Relaxed point defects in Sr11Pb4Ti10O35 (P1)

Each is one defect in a periodic cell, named by the atoms that it adds and removes. Nearby atoms may have rearranged, and its site needn't be the most stable one. Unless it was free, the lattice is the bulk crystal's, which may come from another functional.

Pb in place of one Sr atom (O70Pb9Sr21Ti20, charge +2), loosely relaxed in r2SCAN:
120
Lattice="-4.2853 4.3916 -10.2156 4.4636 -4.3246 -10.2675 -8.7839 -8.7511 0.0998" pbc="T T T"
Sr -4.205 -4.254 -20.376
O -1.551 -0.822 -18.551
O -5.957 -5.144 -18.456
O -2.464 -3.449 -18.531
Ti -8.6 -8.681 -18.356
O -6.865 -7.774 -18.406
Sr -0.689 -2.553 -16.699
Sr -7.727 -6.016 -16.642
Sr -4.22 -4.301 -16.645
O -3.179 -1.715 -16.554
O -5.065 -6.866 -16.504
O -8.629 -8.656 -16.427
O -6.882 -3.398 -16.144
O -7.556 -5.827 -14.172
O -0.873 -2.517 -14.174
O -2.586 0.805 -14.195
O -6.251 -9.667 -14.096
O -4.726 -4.379 -14.14
Pb 1.99 -3.385 -14.08
O -6.425 -1.395 -14.055
Pb -5.216 -6.801 -14.009
Pb -1.471 -5.105 -14.033
Pb -3.254 -1.668 -14.041
Sr 0.093 -0.016 -14.022
Pb -10.295 -5.057 -13.945
Pb -6.764 -3.58 -13.946
Ti -2.522 -7.793 -12.286
O -8.324 -4.12 -12.349
Ti -6.002 -9.563 -12.18
O -9.634 -6.764 -12.237
Ti 0.997 -6.09 -12.214
O -3.293 -6.024 -12.241
O -0.102 -4.403 -12.156
O -2.696 -3.311 -12.203
Ti -0.741 -2.575 -12.151
O -1.549 -0.751 -12.165
O -4.273 -0.179 -12.21
Ti -2.5 0.924 -12.213
O -3.598 2.535 -12.197
O -5.1 -11.3 -12.124
O -4.392 -8.58 -12.142
O -7.128 -7.888 -12.128
O -0.772 -7.122 -12.112
Ti -7.74 -6.105 -12.063
O -5.479 -2.794 -12.069
Ti -9.507 -2.498 -12.061
O 0.976 -1.817 -12.123
Ti -6.044 -0.868 -12.094
O -5.953 -5.455 -11.966
Ti -4.272 -4.345 -12.038
O -7.979 -1.485 -11.938
O -2.525 0.95 -10.274
Sr -3.467 -10.484 -10.175
O -6.019 -9.554 -10.197
O -2.605 -7.75 -10.159
O 0.92 -6.131 -10.244
O -7.945 -5.987 -10.215
Sr -1.629 -5.195 -10.179
O -4.194 -4.385 -10.169
Sr 1.863 -3.455 -10.245
O -9.593 -2.738 -10.155
O -0.878 -2.606 -10.24
Sr -3.384 -1.694 -10.18
O -6.019 -0.857 -10.216
Sr 0.097 0.005 -10.219
Sr -5.157 1.789 -10.199
Sr -5.178 -6.998 -10.138
Sr -10.478 -5.238 -10.071
O -13.042 -4.363 -10.142
Sr -6.944 -3.469 -10.107
Ti -2.572 -7.838 -8.353
O 0.967 -1.673 -8.384
O -6.926 -7.798 -8.285
O -6.058 -5.196 -8.266
O 0.14 -4.301 -8.305
O -5.146 -2.592 -8.254
O -1.676 -0.827 -8.314
O -4.285 0.055 -8.28
O -5.205 -11.327 -8.226
Ti -6.096 -9.602 -8.211
O -4.275 -8.698 -8.175
O -9.55 -6.969 -8.178
Ti 0.973 -6.055 -8.231
O -2.539 -3.451 -8.174
Ti -0.804 -2.609 -8.205
O -7.791 -1.735 -8.24
Ti -6.039 -0.831 -8.193
Ti -2.519 0.898 -8.235
O -3.388 2.675 -8.249
O -0.823 -6.938 -8.15
Ti -7.807 -6.092 -8.136
O -3.424 -6.094 -8.091
O -8.701 -4.346 -8.13
Ti -4.303 -4.32 -8.12
Ti -9.551 -2.618 -8.143
Sr 1.822 -3.437 -6.471
Sr -8.677 -8.716 -6.367
Sr -5.186 -6.993 -6.373
Sr -6.928 -3.45 -6.385
Sr -3.41 -1.697 -6.402
O -6.096 -9.543 -6.29
Pb -1.781 -5.449 -6.298
Sr -10.451 -5.225 -6.324
O -0.663 -2.408 -6.339
O -5.997 -0.837 -6.29
O -2.505 0.907 -6.313
O -7.748 -6.091 -6.244
O -4.378 -4.31 -6.22
O -0.116 -0.138 -3.957
O -5.401 -6.857 -3.868
O -6.909 -3.69 -3.886
O -3.725 -1.758 -3.902
Pb -7.714 -6.082 -3.759
Pb -0.691 -2.514 -3.849
Sr -4.341 -4.367 -3.732
O -2.524 -3.475 -2.028
Ti -8.739 -8.744 -1.857
O -6.943 -8.093 -1.901
O -1.854 -0.789 -1.899
O -6.348 -5.331 -1.764

Pb in place of one Sr atom (O70Pb9Sr21Ti20, charge +1, atomic moments summing to 0.9 μB), relaxed in r2SCAN:
120
Lattice="-4.2853 4.3916 -10.2156 4.4636 -4.3246 -10.2675 -8.7839 -8.7511 0.0998" pbc="T T T"
O -1.547 -0.827 -18.552
O -5.945 -5.147 -18.47
O -2.477 -3.444 -18.502
Ti -8.597 -8.682 -18.359
O -6.866 -7.772 -18.397
Sr -4.219 -4.294 -16.653
Sr -0.696 -2.554 -16.697
Sr -7.732 -6.038 -16.616
O -5.081 -6.859 -16.492
O -3.207 -1.682 -16.545
O -8.63 -8.698 -16.429
O -6.793 -3.39 -16.339
O -0.884 -2.55 -14.178
O -2.597 0.836 -14.191
O -6.236 -9.639 -14.094
O -7.776 -6.168 -14.119
Pb -1.482 -5.105 -14.051
O -4.633 -4.353 -14.141
Pb 1.999 -3.394 -14.077
O -6.287 -1.164 -14.066
Pb -5.223 -6.8 -14.006
Pb -6.739 -3.419 -14.006
Pb -3.248 -1.645 -14.045
Sr 0.118 0.044 -14.013
Pb -10.28 -5.145 -13.934
Ti -2.526 -7.799 -12.266
Ti -6.014 -9.552 -12.18
Ti 0.994 -6.083 -12.212
O -3.342 -6.046 -12.222
O -8.542 -4.267 -12.228
O -2.665 -3.348 -12.18
Ti -0.738 -2.573 -12.162
O -1.578 -0.776 -12.182
O -4.276 -0.122 -12.154
Ti -2.509 0.92 -12.171
O -3.57 2.558 -12.176
O -5.133 -11.313 -12.129
O -4.375 -8.611 -12.14
O -0.786 -7.09 -12.111
O -9.648 -6.847 -12.141
Ti -7.761 -6.098 -12.106
O -0.081 -4.392 -12.146
Ti -4.268 -4.319 -12.077
Ti -9.511 -2.554 -12.081
O 0.97 -1.802 -12.13
Ti -6.026 -0.844 -12.109
O -7.082 -7.907 -12.044
O -6.012 -5.387 -12.023
O -5.377 -2.712 -12.04
O -7.927 -1.591 -11.985
Sr -3.454 -10.467 -10.189
O -5.999 -9.595 -10.172
Sr 0.079 -8.672 -10.195
O -2.608 -7.768 -10.16
Sr -5.187 -6.981 -10.169
O 0.925 -6.115 -10.235
O -7.911 -6.035 -10.174
Sr -1.647 -5.206 -10.198
O -4.232 -4.391 -10.182
Sr 1.867 -3.446 -10.249
O -0.869 -2.587 -10.235
Sr -3.397 -1.704 -10.185
O -6.05 -0.824 -10.187
Sr 0.099 0.023 -10.224
O -2.536 0.924 -10.242
Sr -5.156 1.79 -10.199
Sr -10.45 -5.229 -10.101
Sr -6.943 -3.478 -10.144
O -9.599 -2.702 -10.142
O 0.968 -1.666 -8.366
O -6.911 -7.808 -8.261
Ti -2.571 -7.842 -8.312
Ti 0.975 -6.062 -8.255
O -6.062 -5.186 -8.258
O 0.137 -4.293 -8.304
O -5.144 -2.583 -8.269
O -1.682 -0.831 -8.292
O -4.29 0.06 -8.258
O -3.377 2.673 -8.258
O -5.204 -11.338 -8.194
Ti -6.081 -9.598 -8.212
O -4.275 -8.707 -8.174
O -9.549 -6.979 -8.163
O -0.812 -6.916 -8.201
Ti -7.811 -6.096 -8.168
O -2.536 -3.454 -8.191
Ti -9.556 -2.612 -8.152
Ti -0.798 -2.596 -8.22
O -7.789 -1.744 -8.223
Ti -6.043 -0.837 -8.207
Ti -2.526 0.899 -8.22
O -3.436 -6.081 -8.136
O -8.71 -4.348 -8.134
Ti -4.311 -4.33 -8.144
Sr 1.824 -3.439 -6.48
Sr -8.666 -8.718 -6.361
Sr -5.189 -6.981 -6.391
Pb -1.722 -5.369 -6.39
Sr -6.933 -3.462 -6.389
Sr -3.419 -1.704 -6.407
O -6.069 -9.548 -6.265
Sr -10.444 -5.224 -6.326
O -0.666 -2.428 -6.33
O -5.995 -0.848 -6.276
O -2.509 0.919 -6.297
O -7.747 -6.094 -6.239
O -4.381 -4.297 -6.231
O -0.143 -0.144 -3.96
O -5.371 -6.861 -3.88
O -6.923 -3.691 -3.887
Pb -0.68 -2.525 -3.859
O -3.719 -1.76 -3.903
Pb -7.698 -6.079 -3.768
Sr -4.337 -4.366 -3.726
O -2.572 -3.475 -1.969
Ti -8.746 -8.736 -1.858
O -6.987 -8.031 -1.904
O -1.85 -0.802 -1.889
O -6.292 -5.317 -1.775
O -8.762 -8.742 0.08

Pb in place of one Ti atom (O70Pb9Sr22Ti19, charge -2), relaxed in r2SCAN:
120
Lattice="-4.2853 4.3916 -10.2156 4.4636 -4.3246 -10.2675 -8.7839 -8.7511 0.0998" pbc="T T T"
O -1.551 -0.797 -18.579
O -2.424 -3.416 -18.482
Ti -8.613 -8.675 -18.387
O -5.939 -5.162 -18.412
O -6.821 -7.773 -18.345
Sr -4.166 -4.291 -16.655
Sr -0.668 -2.505 -16.652
Sr -7.771 -6.028 -16.63
O -8.786 -8.512 -16.472
O -3.152 -1.621 -16.484
O -4.98 -6.847 -16.44
O -6.987 -10.116 -14.758
Pb 1.871 -3.485 -14.283
O -4.475 -4.455 -14.165
O -1.006 -2.557 -14.16
O -2.539 0.764 -14.181
O -2.603 -7.962 -14.141
Pb -4.963 -6.712 -14.059
O -7.975 -6.091 -14.129
Pb -3.271 -1.628 -14.068
O -6.204 -0.948 -14.113
Sr 0.003 0.063 -14.068
Pb -10.311 -5.172 -14.002
Pb -1.514 -5.195 -13.985
Pb -6.78 -3.391 -14.04
Pb -5.919 -9.541 -12.616
O -0.752 -6.98 -12.184
Ti -7.784 -6.069 -12.209
Ti 0.987 -6.088 -12.214
O -3.352 -6.031 -12.186
O -0.023 -4.39 -12.187
Ti -0.768 -2.576 -12.202
Ti -6.012 -0.836 -12.17
Ti -2.523 0.942 -12.183
O -3.515 2.561 -12.226
O -7.23 -7.783 -12.051
Ti -2.511 -7.826 -12.134
O -9.681 -6.882 -12.059
O -6.067 -5.284 -12.079
O -8.713 -4.312 -12.065
Ti -4.268 -4.305 -12.085
O -2.633 -3.424 -12.1
Ti -9.517 -2.59 -12.065
O -5.254 -2.648 -12.09
O 0.842 -1.775 -12.115
O -1.676 -0.823 -12.086
O -4.314 -0.032 -12.119
O -7.845 -1.721 -12.044
O -5.182 -11.519 -11.8
O -4.084 -8.547 -11.64
Sr 1.823 -3.434 -10.298
Sr -3.432 -10.48 -10.186
Sr -8.667 -8.724 -10.185
Sr -5.227 -6.948 -10.172
O 0.875 -6.091 -10.193
Sr -1.641 -5.19 -10.204
O -4.324 -4.385 -10.175
Sr -6.91 -3.457 -10.172
O -0.819 -2.682 -10.202
Sr -3.405 -1.697 -10.214
O -6.037 -0.877 -10.172
Sr -8.627 0.046 -10.155
O -2.585 0.98 -10.195
Sr -5.149 1.79 -10.203
O -6.183 -9.489 -10.08
O -2.278 -7.671 -10.09
O -7.844 -6.041 -10.102
Sr -10.416 -5.219 -10.149
O -12.894 -4.531 -10.057
O -9.604 -2.602 -10.115
O -1.644 -0.853 -8.387
O -5.168 -11.308 -8.334
Ti -6.053 -9.579 -8.29
O -4.267 -8.677 -8.267
Ti -0.787 -2.569 -8.265
O -4.276 0.025 -8.258
Ti -2.517 -7.809 -8.233
Ti -7.79 -6.092 -8.218
O -3.411 -6.069 -8.184
Ti 0.965 -6.052 -8.242
O -6.04 -5.214 -8.189
O -8.65 -4.303 -8.167
O 0.092 -4.326 -8.213
O -2.556 -3.47 -8.213
Ti -9.543 -2.578 -8.158
O -5.164 -2.606 -8.224
O -7.787 -1.702 -8.224
O 0.961 -1.709 -8.245
Ti -6.022 -0.827 -8.212
Ti -2.527 0.9 -8.237
O -6.933 -7.802 -8.131
O -9.553 -6.963 -8.132
O -0.742 -6.92 -8.057
Ti -4.29 -4.34 -8.145
O -3.382 2.635 -8.057
Sr 1.837 -3.418 -6.489
Sr -8.671 -8.731 -6.373
Sr -5.164 -6.997 -6.42
Sr -10.368 -5.186 -6.432
Sr -1.666 -5.183 -6.399
Sr -6.915 -3.458 -6.404
Sr -3.416 -1.745 -6.422
O -0.816 -2.528 -6.294
O -6.005 -0.851 -6.261
O -2.455 0.622 -6.323
O -5.987 -9.579 -6.2
O -2.55 -7.807 -6.214
O -7.764 -6.026 -6.168
O -4.307 -4.341 -6.207
O -5.398 -6.872 -3.907
Pb -7.605 -6.095 -3.856
O -3.597 -1.886 -3.911
O -0.127 -0.05 -3.948
Pb -0.821 -2.484 -3.8
Sr -4.346 -4.375 -3.691
Ti -8.749 -8.729 -1.867
O -2.657 -3.537 -1.86
O -7.02 -7.913 -1.849
O -6.102 -5.234 -1.821
O -1.774 -0.959 -1.824

Pb in place of one Ti atom (O70Pb9Sr22Ti19, charge -1, atomic moments summing to 0.9 μB), loosely relaxed in r2SCAN:
120
Lattice="-4.2853 4.3916 -10.2156 4.4636 -4.3246 -10.2675 -8.7839 -8.7511 0.0998" pbc="T T T"
O -1.56 -0.799 -18.571
O -2.437 -3.423 -18.499
Ti -8.613 -8.683 -18.385
O -6.831 -7.779 -18.365
O -5.946 -5.168 -18.437
Sr -4.189 -4.296 -16.664
Sr -0.707 -2.534 -16.69
Sr -7.754 -6.047 -16.631
O -4.998 -6.849 -16.456
O -3.186 -1.643 -16.501
O -8.728 -8.589 -16.443
O -6.594 -9.914 -14.504
O -4.488 -4.472 -14.172
Pb 1.923 -3.47 -14.225
O -0.941 -2.509 -14.175
O -2.51 0.753 -14.18
O -2.584 -7.953 -14.147
Pb -4.99 -6.741 -14.063
O -7.973 -6.087 -14.127
Pb -6.769 -3.388 -14.051
Pb -3.263 -1.628 -14.071
O -6.199 -0.936 -14.123
Sr 0.046 0.048 -14.051
Pb -10.292 -5.186 -13.991
Pb -1.512 -5.174 -14.001
Pb -5.96 -9.551 -12.402
Ti -2.499 -7.817 -12.157
O -0.758 -7 -12.191
Ti -7.784 -6.064 -12.201
Ti 0.988 -6.077 -12.211
O -3.345 -6.035 -12.208
O -0.031 -4.388 -12.183
Ti -0.775 -2.576 -12.196
Ti -6.013 -0.836 -12.179
Ti -2.516 0.937 -12.193
O -3.52 2.565 -12.226
O -7.225 -7.806 -12.07
O -9.678 -6.879 -12.061
O -6.059 -5.305 -12.082
O -8.701 -4.314 -12.078
Ti -4.27 -4.306 -12.101
O -2.627 -3.415 -12.144
O -5.261 -2.655 -12.106
Ti -9.518 -2.582 -12.076
O 0.852 -1.785 -12.08
O -7.853 -1.713 -12.06
O -1.667 -0.819 -12.084
O -4.307 -0.037 -12.13
O -5.183 -11.499 -11.809
O -4.148 -8.553 -11.726
Sr 1.813 -3.455 -10.271
Sr -3.411 -10.468 -10.171
Sr -8.683 -8.712 -10.163
O 0.876 -6.087 -10.208
Sr -1.652 -5.198 -10.202
O -4.301 -4.379 -10.193
Sr -6.91 -3.456 -10.173
O -0.848 -2.672 -10.197
Sr -3.409 -1.699 -10.214
O -6.037 -0.877 -10.186
Sr -8.642 0.042 -10.16
O -2.58 0.967 -10.194
Sr -5.156 1.787 -10.213
O -4.129 4.234 -10.161
O -6.178 -9.494 -10.069
O -2.348 -7.696 -10.121
Sr -5.202 -6.931 -10.147
O -7.84 -6.052 -10.111
Sr -10.412 -5.221 -10.148
O -9.605 -2.613 -10.13
O -5.177 -11.321 -8.301
O -4.275 -8.69 -8.255
Ti 0.953 -6.061 -8.253
Ti -0.791 -2.572 -8.255
O -1.658 -0.848 -8.34
O -4.281 0.027 -8.259
Ti -6.058 -9.583 -8.244
Ti -2.529 -7.818 -8.235
Ti -7.79 -6.094 -8.219
O -3.426 -6.076 -8.199
O -6.045 -5.21 -8.206
O -8.669 -4.317 -8.167
O 0.091 -4.324 -8.223
O -2.558 -3.475 -8.205
Ti -9.546 -2.587 -8.162
O -5.162 -2.604 -8.232
O -7.79 -1.715 -8.235
O 0.956 -1.71 -8.243
Ti -6.032 -0.837 -8.225
Ti -2.534 0.907 -8.244
O -6.932 -7.808 -8.123
O -9.553 -6.972 -8.135
O -0.757 -6.925 -8.11
Ti -4.29 -4.336 -8.142
O -3.392 2.631 -8.097
Sr 1.85 -3.436 -6.486
Sr -8.688 -8.73 -6.372
Sr -5.166 -6.981 -6.419
Sr -10.39 -5.2 -6.44
Sr -1.667 -5.199 -6.409
Sr -6.922 -3.464 -6.411
Sr -3.412 -1.714 -6.433
O -0.815 -2.546 -6.286
O -6.017 -0.845 -6.271
O -2.484 0.726 -6.286
O -5.986 -9.586 -6.206
O -2.539 -7.81 -6.235
O -7.763 -6.029 -6.175
O -4.312 -4.335 -6.214
O -5.431 -6.875 -3.908
Pb -7.645 -6.067 -3.855
O -3.576 -1.841 -3.917
O -0.177 -0.04 -3.94
Pb -0.829 -2.505 -3.803
Sr -4.35 -4.377 -3.703
Ti -8.737 -8.741 -1.862
O -7.025 -7.927 -1.862
O -2.65 -3.528 -1.879
O -6.133 -5.245 -1.82
O -1.788 -0.937 -1.834
